Relaxed surfaces of Na2Pd2In (P-3m1)

Miller indices refer to the conventional cell with roughly a = 4.6 Å, c = 5.8 Å. A slab's termination, or an adsorbate's site, needn't be the most stable one. Unless it was free, the lattice is the bulk crystal's, which may come from another functional.

A (0001) slab (2 In, 4 Na and 4 Pd atoms), relaxed in RPBE:
10
Lattice="4.7089 0 0 -2.3544 4.078 0 0 0 25.6003" pbc="T T F"
Na 2.354 1.359 7.379
Pd 0 2.719 9.071
In 0 0 9.658
Pd 2.354 1.359 10.237
Na 0 2.719 11.926
Na 2.354 1.359 13.674
Pd 0 2.719 15.364
In 0 0 15.942
Pd 2.354 1.359 16.529
Na 0 2.719 18.222

A (0001) slab with O added as an adsorbate (6 In, 12 Na, 1 O and 12 Pd atoms), relaxed in RPBE with the first 18 atoms held:
31
Lattice="0 8.156 0 -7.0633 4.078 0 0 0 25.6003" pbc="T T F"
Na -2.354 1.359 6.129
Na -4.709 5.437 6.129
Na 0 5.437 6.129
Pd -4.709 2.719 7.821
Pd 0 2.719 7.821
Pd -2.354 6.797 7.821
In 0 0 8.408
In -2.354 4.078 8.408
In -4.709 8.156 8.408
Pd -2.354 1.359 8.987
Pd -4.709 5.437 8.987
Pd 0 5.437 8.987
Na -4.709 2.719 10.676
Na 0 2.719 10.676
Na -2.354 6.797 10.676
Na -2.354 1.359 12.424
Na -4.709 5.437 12.424
Na 0 5.437 12.424
Pd 0 2.722 14.165
Pd -4.733 2.762 14.182
Pd -2.33 6.84 14.182
In -2.354 4.108 14.733
In -4.71 8.186 14.733
In 0 0.033 14.946
Pd -2.432 1.436 15.198
Pd 0 5.381 15.199
Pd -4.631 5.514 15.198
O 0 0.049 17.135
Na 0 2.311 17.133
Na -5.108 2.981 17.144
Na -1.956 7.059 17.144

A (0001) slab with O added as an adsorbate (6 In, 12 Na, 1 O and 12 Pd atoms), relaxed in RPBE with the first 18 atoms held:
31
Lattice="0 8.156 0 -7.0633 4.078 0 0 0 25.6003" pbc="T T F"
Na -2.354 1.359 6.129
Na -4.709 5.437 6.129
Na 0 5.437 6.129
Pd -4.709 2.719 7.821
Pd 0 2.719 7.821
Pd -2.354 6.797 7.821
In 0 0 8.408
In -2.354 4.078 8.408
In -4.709 8.156 8.408
Pd -2.354 1.359 8.987
Pd -4.709 5.437 8.987
Pd 0 5.437 8.987
Na -4.709 2.719 10.676
Na 0 2.719 10.676
Na -2.354 6.797 10.676
Na -2.354 1.359 12.424
Na -4.709 5.437 12.424
Na 0 5.437 12.424
Pd -7.057 6.78 14.053
Pd -2.337 6.799 14.053
Pd -4.717 2.723 14.151
In -2.339 4.085 14.631
In -4.707 8.139 14.631
In -0.024 0.014 14.875
Pd -4.662 5.452 15.205
Pd -7.052 9.468 15.205
Pd -2.497 1.442 15.368
O -1.022 0.59 16.748
Na -0.008 2.594 16.984
Na -4.845 2.797 16.991
Na -2.251 6.866 16.984

A (0001) slab with CO added as an adsorbate (1 C, 6 In, 12 Na, 1 O and 12 Pd atoms), relaxed in RPBE with the first 18 atoms held:
32
Lattice="0 8.156 0 -7.0633 4.078 0 0 0 25.6003" pbc="T T F"
Na -2.354 1.359 6.129
Na -4.709 5.437 6.129
Na 0 5.437 6.129
Pd -4.709 2.719 7.821
Pd 0 2.719 7.821
Pd -2.354 6.797 7.821
In 0 0 8.408
In -2.354 4.078 8.408
In -4.709 8.156 8.408
Pd -2.354 1.359 8.987
Pd -4.709 5.437 8.987
Pd 0 5.437 8.987
Na -4.709 2.719 10.676
Na 0 2.719 10.676
Na -2.354 6.797 10.676
Na -2.354 1.359 12.424
Na -4.709 5.437 12.424
Na 0 5.437 12.424
Pd -4.674 2.703 14.135
Pd -2.351 6.834 14.134
Pd -0.05 2.69 14.191
In -4.73 8.144 14.593
In -2.356 4.091 14.689
In -7.053 12.227 14.686
Pd -4.706 5.439 15.243
Pd -7.061 9.519 15.242
Pd -2.341 1.368 15.685
Na -2.383 6.657 17.002
Na -4.844 10.924 17.002
Na -6.783 6.964 17.063
C -2.158 1.467 17.597
O -1.543 1.819 18.557

A (0001) slab (6 In, 12 Na and 12 Pd atoms), relaxed in RPBE with the first 18 atoms held:
30
Lattice="0 8.156 0 -7.0633 4.078 0 0 0 25.6003" pbc="T T F"
Na -2.354 1.359 6.129
Na -4.709 5.437 6.129
Na 0 5.437 6.129
Pd -4.709 2.719 7.821
Pd 0 2.719 7.821
Pd -2.354 6.797 7.821
In 0 0 8.408
In -2.354 4.078 8.408
In -4.709 8.156 8.408
Pd -2.354 1.359 8.987
Pd -4.709 5.437 8.987
Pd 0 5.437 8.987
Na -4.709 2.719 10.676
Na 0 2.719 10.676
Na -2.354 6.797 10.676
Na -2.354 1.359 12.424
Na -4.709 5.437 12.424
Na 0 5.437 12.424
Pd -4.708 2.724 14.12
Pd -0.002 2.724 14.12
Pd -2.355 6.804 14.119
In -7.062 4.083 14.677
In -2.355 4.086 14.68
In -4.711 8.161 14.676
Pd -2.355 1.365 15.24
Pd -4.71 5.444 15.249
Pd 0 5.444 15.249
Na -4.706 2.723 16.954
Na -0.004 2.723 16.954
Na -2.355 6.808 16.953
